Relaxed structures from a DFT study of CH3CHCHC adsorbed on Ru(10-15)

They can include metastable forms and reference structures, such as a clean host or a free molecule. Learned potentials proposed many of the starting structures, and made any amorphous part.

A slab (C4H5Ru80), relaxed in rev-vdW-DF2 with the first 40 atoms held:
89
Lattice="12.5651 0 0 -1.1695 10.7792 0 0 0 25" pbc="T T F"
Ru 6.883 0.747 6
Ru 6.591 3.442 6
Ru 6.299 6.136 6
Ru 6.006 8.831 6
Ru 0.308 0.034 6.134
Ru 0.016 2.728 6.134
Ru -0.276 5.423 6.134
Ru -0.569 8.118 6.134
Ru 4.544 1.856 6.803
Ru 4.252 4.551 6.803
Ru 3.96 7.246 6.803
Ru 3.667 9.941 6.803
Ru 10.535 1.143 6.937
Ru 10.242 3.838 6.937
Ru 9.95 6.533 6.937
Ru 9.657 9.227 6.937
Ru 2.498 0.271 7.607
Ru 2.205 2.966 7.607
Ru 1.913 5.661 7.607
Ru 1.621 8.355 7.607
Ru 8.196 2.252 7.741
Ru 7.903 4.947 7.741
Ru 7.611 7.642 7.741
Ru 7.318 10.337 7.741
Ru 0.159 1.381 8.411
Ru -0.134 4.075 8.411
Ru -0.426 6.77 8.411
Ru -0.718 9.465 8.411
Ru 6.149 0.667 8.544
Ru 5.857 3.362 8.544
Ru 5.564 6.057 8.544
Ru 5.272 8.752 8.544
Ru 10.385 2.49 9.214
Ru 10.092 5.185 9.214
Ru 9.8 7.88 9.214
Ru 9.508 10.574 9.214
Ru 3.81 1.777 9.348
Ru 3.518 4.471 9.348
Ru 3.225 7.166 9.348
Ru 2.933 9.861 9.348
Ru 8.325 0.902 9.993
Ru 8.049 3.602 10.014
Ru 7.762 6.295 10.006
Ru 7.463 8.987 10.012
Ru 1.767 0.195 10.115
Ru 1.472 2.886 10.118
Ru 1.181 5.582 10.117
Ru 0.894 8.276 10.115
Ru 6.009 2.009 10.806
Ru 5.703 4.717 10.796
Ru 5.408 7.396 10.799
Ru 5.131 10.11 10.805
Ru 11.986 1.295 10.937
Ru 11.685 3.975 10.95
Ru 11.383 6.695 10.938
Ru 11.093 9.39 10.944
Ru 3.928 0.427 11.64
Ru 3.345 5.822 11.638
Ru 3.06 8.505 11.646
Ru 9.644 2.47 11.729
Ru 3.633 3.12 11.652
Ru 9.336 5.104 11.74
Ru 9.04 7.803 11.739
Ru 8.782 10.444 11.733
Ru 1.591 1.531 12.338
Ru 1.289 4.237 12.336
Ru 0.987 6.926 12.327
Ru 0.707 9.62 12.328
Ru 7.232 3.549 12.477
Ru 6.975 6.212 12.472
Ru 6.653 8.87 12.478
Ru 7.549 0.822 12.601
Ru 11.593 5.364 13.088
Ru 11.311 8.05 13.09
Ru 11.053 10.711 13.123
C 9.502 1.041 13.177
Ru 5.319 1.943 13.235
Ru 11.921 2.672 13.153
Ru 5.017 4.638 13.231
Ru 4.731 7.327 13.238
Ru 4.441 10.024 13.235
C 10.457 1.218 14.256
H 10.796 0.296 14.804
H 9.906 3.219 14.829
C 10.713 2.48 14.918
H 12.318 1.787 16.211
C 11.48 2.5 16.218
H 11.889 3.498 16.424
H 10.813 2.233 17.058

A slab (C4H5Ru80), relaxed in rev-vdW-DF2 with the first 40 atoms held:
89
Lattice="12.5651 0 0 -1.1695 10.7792 0 0 0 25" pbc="T T F"
Ru 6.883 0.747 6
Ru 6.591 3.442 6
Ru 6.299 6.136 6
Ru 6.006 8.831 6
Ru 0.308 0.034 6.134
Ru 0.016 2.728 6.134
Ru -0.276 5.423 6.134
Ru -0.569 8.118 6.134
Ru 4.544 1.856 6.803
Ru 4.252 4.551 6.803
Ru 3.96 7.246 6.803
Ru 3.667 9.941 6.803
Ru 10.535 1.143 6.937
Ru 10.242 3.838 6.937
Ru 9.95 6.533 6.937
Ru 9.657 9.227 6.937
Ru 2.498 0.271 7.607
Ru 2.205 2.966 7.607
Ru 1.913 5.661 7.607
Ru 1.621 8.355 7.607
Ru 8.196 2.252 7.741
Ru 7.903 4.947 7.741
Ru 7.611 7.642 7.741
Ru 7.318 10.337 7.741
Ru 0.159 1.381 8.411
Ru -0.134 4.075 8.411
Ru -0.426 6.77 8.411
Ru -0.718 9.465 8.411
Ru 6.149 0.667 8.544
Ru 5.857 3.362 8.544
Ru 5.564 6.057 8.544
Ru 5.272 8.752 8.544
Ru 10.385 2.49 9.214
Ru 10.092 5.185 9.214
Ru 9.8 7.88 9.214
Ru 9.508 10.574 9.214
Ru 3.81 1.777 9.348
Ru 3.518 4.471 9.348
Ru 3.225 7.166 9.348
Ru 2.933 9.861 9.348
Ru 8.325 0.903 9.993
Ru 8.051 3.601 10.014
Ru 7.761 6.296 10.005
Ru 7.464 8.988 10.014
Ru 1.767 0.195 10.116
Ru 1.473 2.885 10.118
Ru 1.181 5.582 10.116
Ru 0.895 8.275 10.114
Ru 6.009 2.008 10.805
Ru 5.703 4.718 10.796
Ru 5.408 7.396 10.799
Ru 5.131 10.11 10.805
Ru 11.984 1.296 10.937
Ru 11.384 6.693 10.94
Ru 11.094 9.39 10.943
Ru 11.683 3.975 10.951
Ru 3.926 0.427 11.641
Ru 3.344 5.822 11.638
Ru 3.061 8.505 11.644
Ru 9.645 2.469 11.733
Ru 3.634 3.12 11.651
Ru 9.339 5.107 11.729
Ru 9.04 7.802 11.739
Ru 8.78 10.446 11.733
Ru 1.589 1.533 12.34
Ru 1.29 4.235 12.335
Ru 0.986 6.926 12.327
Ru 0.71 9.616 12.328
Ru 7.231 3.548 12.475
Ru 6.974 6.213 12.471
Ru 6.653 8.87 12.477
Ru 7.552 0.822 12.605
Ru 11.599 5.366 13.095
Ru 11.313 8.049 13.092
Ru 11.055 10.709 13.123
C 9.498 1.043 13.191
Ru 5.318 1.942 13.235
Ru 11.926 2.673 13.16
Ru 5.017 4.637 13.231
Ru 4.732 7.327 13.238
Ru 4.441 10.026 13.234
C 10.505 1.19 14.227
H 9 3.542 14.578
H 10.883 0.229 14.704
C 10.813 2.402 14.972
C 9.767 3.418 15.357
H 10.215 4.408 15.547
H 11.567 2.235 15.756
H 9.261 3.102 16.288

A slab (C4H5Ru80), relaxed in rev-vdW-DF2 with the first 40 atoms held:
89
Lattice="12.5651 0 0 -1.1695 10.7792 0 0 0 25" pbc="T T F"
Ru 6.883 0.747 6
Ru 6.591 3.442 6
Ru 6.299 6.136 6
Ru 6.006 8.831 6
Ru 0.308 0.034 6.134
Ru 0.016 2.728 6.134
Ru -0.276 5.423 6.134
Ru -0.569 8.118 6.134
Ru 4.544 1.856 6.803
Ru 4.252 4.551 6.803
Ru 3.96 7.246 6.803
Ru 3.667 9.941 6.803
Ru 10.535 1.143 6.937
Ru 10.242 3.838 6.937
Ru 9.95 6.533 6.937
Ru 9.657 9.227 6.937
Ru 2.498 0.271 7.607
Ru 2.205 2.966 7.607
Ru 1.913 5.661 7.607
Ru 1.621 8.355 7.607
Ru 8.196 2.252 7.741
Ru 7.903 4.947 7.741
Ru 7.611 7.642 7.741
Ru 7.318 10.337 7.741
Ru 0.159 1.381 8.411
Ru -0.134 4.075 8.411
Ru -0.426 6.77 8.411
Ru -0.718 9.465 8.411
Ru 6.149 0.667 8.544
Ru 5.857 3.362 8.544
Ru 5.564 6.057 8.544
Ru 5.272 8.752 8.544
Ru 10.385 2.49 9.214
Ru 10.092 5.185 9.214
Ru 9.8 7.88 9.214
Ru 9.508 10.574 9.214
Ru 3.81 1.777 9.348
Ru 3.518 4.471 9.348
Ru 3.225 7.166 9.348
Ru 2.933 9.861 9.348
Ru 8.345 0.909 10.008
Ru 8.058 3.61 10.021
Ru 7.747 6.287 10
Ru 7.471 8.991 10.023
Ru 1.766 0.188 10.119
Ru 1.477 2.884 10.114
Ru 1.186 5.577 10.107
Ru 0.888 8.28 10.111
Ru 5.993 2.006 10.799
Ru 5.713 4.709 10.796
Ru 5.418 7.403 10.8
Ru 5.12 10.108 10.793
Ru 11.966 1.299 10.934
Ru 11.674 3.997 10.945
Ru 11.09 9.374 10.936
Ru 11.412 6.694 10.952
Ru 3.928 0.432 11.637
Ru 3.638 3.112 11.641
Ru 3.346 5.809 11.635
Ru 3.049 8.517 11.643
Ru 9.624 2.414 11.739
Ru 9.058 7.853 11.739
Ru 8.744 10.502 11.739
Ru 9.369 5.078 11.799
Ru 1.569 1.523 12.323
Ru 1.295 4.23 12.325
Ru 1.052 6.927 12.312
Ru 0.69 9.606 12.344
Ru 7.553 0.822 12.473
Ru 7.236 3.477 12.479
Ru 6.642 8.937 12.472
Ru 6.902 6.213 12.586
Ru 11.894 2.642 13.085
Ru 11.706 5.34 13.119
Ru 11.37 7.996 13.149
Ru 11.005 10.752 13.082
Ru 5.311 1.939 13.237
Ru 5.012 4.629 13.234
C 8.782 6.427 13.214
Ru 4.712 7.337 13.233
Ru 4.429 10.031 13.229
C 9.464 7.121 14.273
H 10.788 5.506 14.793
C 10.736 6.668 14.785
H 8.914 7.892 14.827
C 11.261 7.197 16.105
H -0.236 6.972 16.223
H 11.134 8.29 16.167
H 10.715 6.75 16.955

A slab (C4H5Ru80), relaxed in rev-vdW-DF2 with the first 40 atoms held:
89
Lattice="12.5651 0 0 -1.1695 10.7792 0 0 0 25" pbc="T T F"
Ru 6.883 0.747 6
Ru 6.591 3.442 6
Ru 6.299 6.136 6
Ru 6.006 8.831 6
Ru 0.308 0.034 6.134
Ru 0.016 2.728 6.134
Ru -0.276 5.423 6.134
Ru -0.569 8.118 6.134
Ru 4.544 1.856 6.803
Ru 4.252 4.551 6.803
Ru 3.96 7.246 6.803
Ru 3.667 9.941 6.803
Ru 10.535 1.143 6.937
Ru 10.242 3.838 6.937
Ru 9.95 6.533 6.937
Ru 9.657 9.227 6.937
Ru 2.498 0.271 7.607
Ru 2.205 2.966 7.607
Ru 1.913 5.661 7.607
Ru 1.621 8.355 7.607
Ru 8.196 2.252 7.741
Ru 7.903 4.947 7.741
Ru 7.611 7.642 7.741
Ru 7.318 10.337 7.741
Ru 0.159 1.381 8.411
Ru -0.134 4.075 8.411
Ru -0.426 6.77 8.411
Ru -0.718 9.465 8.411
Ru 6.149 0.667 8.544
Ru 5.857 3.362 8.544
Ru 5.564 6.057 8.544
Ru 5.272 8.752 8.544
Ru 10.385 2.49 9.214
Ru 10.092 5.185 9.214
Ru 9.8 7.88 9.214
Ru 9.508 10.574 9.214
Ru 3.81 1.777 9.348
Ru 3.518 4.471 9.348
Ru 3.225 7.166 9.348
Ru 2.933 9.861 9.348
Ru 8.327 0.9 10.004
Ru 8.048 3.599 10.01
Ru 7.768 6.295 10.01
Ru 7.459 8.986 10.003
Ru 1.77 0.189 10.123
Ru 1.479 2.888 10.12
Ru 1.181 5.584 10.111
Ru 0.891 8.271 10.111
Ru 6.002 2.01 10.794
Ru 5.71 4.718 10.807
Ru 5.418 7.398 10.802
Ru 5.119 10.1 10.799
Ru 11.993 1.302 10.915
Ru 11.686 3.988 10.944
Ru 11.379 6.689 10.943
Ru 11.097 9.396 10.945
Ru 3.924 0.425 11.635
Ru 3.34 5.809 11.645
Ru 9.662 2.42 11.711
Ru 3.632 3.116 11.658
Ru 9.337 5.097 11.737
Ru 9.038 7.802 11.744
Ru 3.049 8.518 11.654
Ru 8.777 10.487 11.717
Ru 1.568 1.534 12.339
Ru 1.31 4.247 12.325
Ru 0.986 6.924 12.327
Ru 0.73 9.599 12.326
Ru 7.238 3.524 12.477
Ru 6.978 6.219 12.474
Ru 6.646 8.883 12.473
Ru 7.577 0.833 12.613
Ru 11.84 2.626 13.1
Ru 11.615 5.342 13.085
Ru 11.319 8.059 13.084
Ru 10.956 10.764 13.097
Ru 5.267 1.947 13.236
Ru 5.015 4.646 13.235
Ru 4.723 7.326 13.231
Ru 4.419 10 13.236
C 10.293 1.122 13.335
C 9.173 0.845 14.235
H 8.404 2.841 14.412
C 8.137 1.774 14.565
H 8.03 10.686 14.806
H 6.242 2.046 15.603
C 7.213 1.526 15.731
H 7.01 0.454 15.866
H 7.652 1.921 16.666

A slab (C4H5Ru80), relaxed in rev-vdW-DF2 with the first 40 atoms held:
89
Lattice="12.5651 0 0 -1.1695 10.7792 0 0 0 25" pbc="T T F"
Ru 6.883 0.747 6
Ru 6.591 3.442 6
Ru 6.299 6.136 6
Ru 6.006 8.831 6
Ru 0.308 0.034 6.134
Ru 0.016 2.728 6.134
Ru -0.276 5.423 6.134
Ru -0.569 8.118 6.134
Ru 4.544 1.856 6.803
Ru 4.252 4.551 6.803
Ru 3.96 7.246 6.803
Ru 3.667 9.941 6.803
Ru 10.535 1.143 6.937
Ru 10.242 3.838 6.937
Ru 9.95 6.533 6.937
Ru 9.657 9.227 6.937
Ru 2.498 0.271 7.607
Ru 2.205 2.966 7.607
Ru 1.913 5.661 7.607
Ru 1.621 8.355 7.607
Ru 8.196 2.252 7.741
Ru 7.903 4.947 7.741
Ru 7.611 7.642 7.741
Ru 7.318 10.337 7.741
Ru 0.159 1.381 8.411
Ru -0.134 4.075 8.411
Ru -0.426 6.77 8.411
Ru -0.718 9.465 8.411
Ru 6.149 0.667 8.544
Ru 5.857 3.362 8.544
Ru 5.564 6.057 8.544
Ru 5.272 8.752 8.544
Ru 10.385 2.49 9.214
Ru 10.092 5.185 9.214
Ru 9.8 7.88 9.214
Ru 9.508 10.574 9.214
Ru 3.81 1.777 9.348
Ru 3.518 4.471 9.348
Ru 3.225 7.166 9.348
Ru 2.933 9.861 9.348
Ru 8.35 0.905 10.003
Ru 8.058 3.6 10.002
Ru 7.764 6.293 10.012
Ru 7.471 8.992 10.004
Ru 1.771 0.193 10.114
Ru 1.482 2.891 10.116
Ru 1.176 5.584 10.113
Ru 0.883 8.275 10.112
Ru 6.002 2.015 10.792
Ru 5.693 4.71 10.808
Ru 5.409 7.403 10.794
Ru 5.123 10.094 10.797
Ru 11.964 1.299 10.935
Ru 11.678 3.996 10.932
Ru 11.354 6.687 10.898
Ru 11.088 9.383 10.93
Ru 3.925 0.425 11.657
Ru 9.637 2.4 11.735
Ru 3.639 3.136 11.656
Ru 9.335 5.093 11.748
Ru 3.366 5.822 11.693
Ru 3.047 8.521 11.655
Ru 8.758 10.5 11.737
Ru 9.033 7.799 11.752
Ru 1.582 1.538 12.321
Ru 1.265 4.188 12.331
Ru 0.682 9.643 12.326
Ru 0.997 6.954 12.384
Ru 7.55 0.813 12.466
Ru 7.263 3.525 12.465
Ru 7.019 6.204 12.463
Ru 6.675 8.902 12.477
Ru 11.889 2.658 13.081
Ru 11.568 5.346 13.066
Ru 11.298 8.043 13.065
Ru 11.018 10.738 13.077
Ru 5.335 1.937 13.228
Ru 4.465 10.062 13.237
Ru 5.093 4.581 13.292
Ru 4.811 7.369 13.338
C 2.661 6.771 13.401
C 3.233 6.843 14.702
H 3.983 4.832 14.852
C 4.324 5.93 15.004
H 2.858 7.553 15.448
H 6.02 5.507 16.285
C 5.081 6.077 16.306
H 5.329 7.131 16.493
H 4.478 5.707 17.153
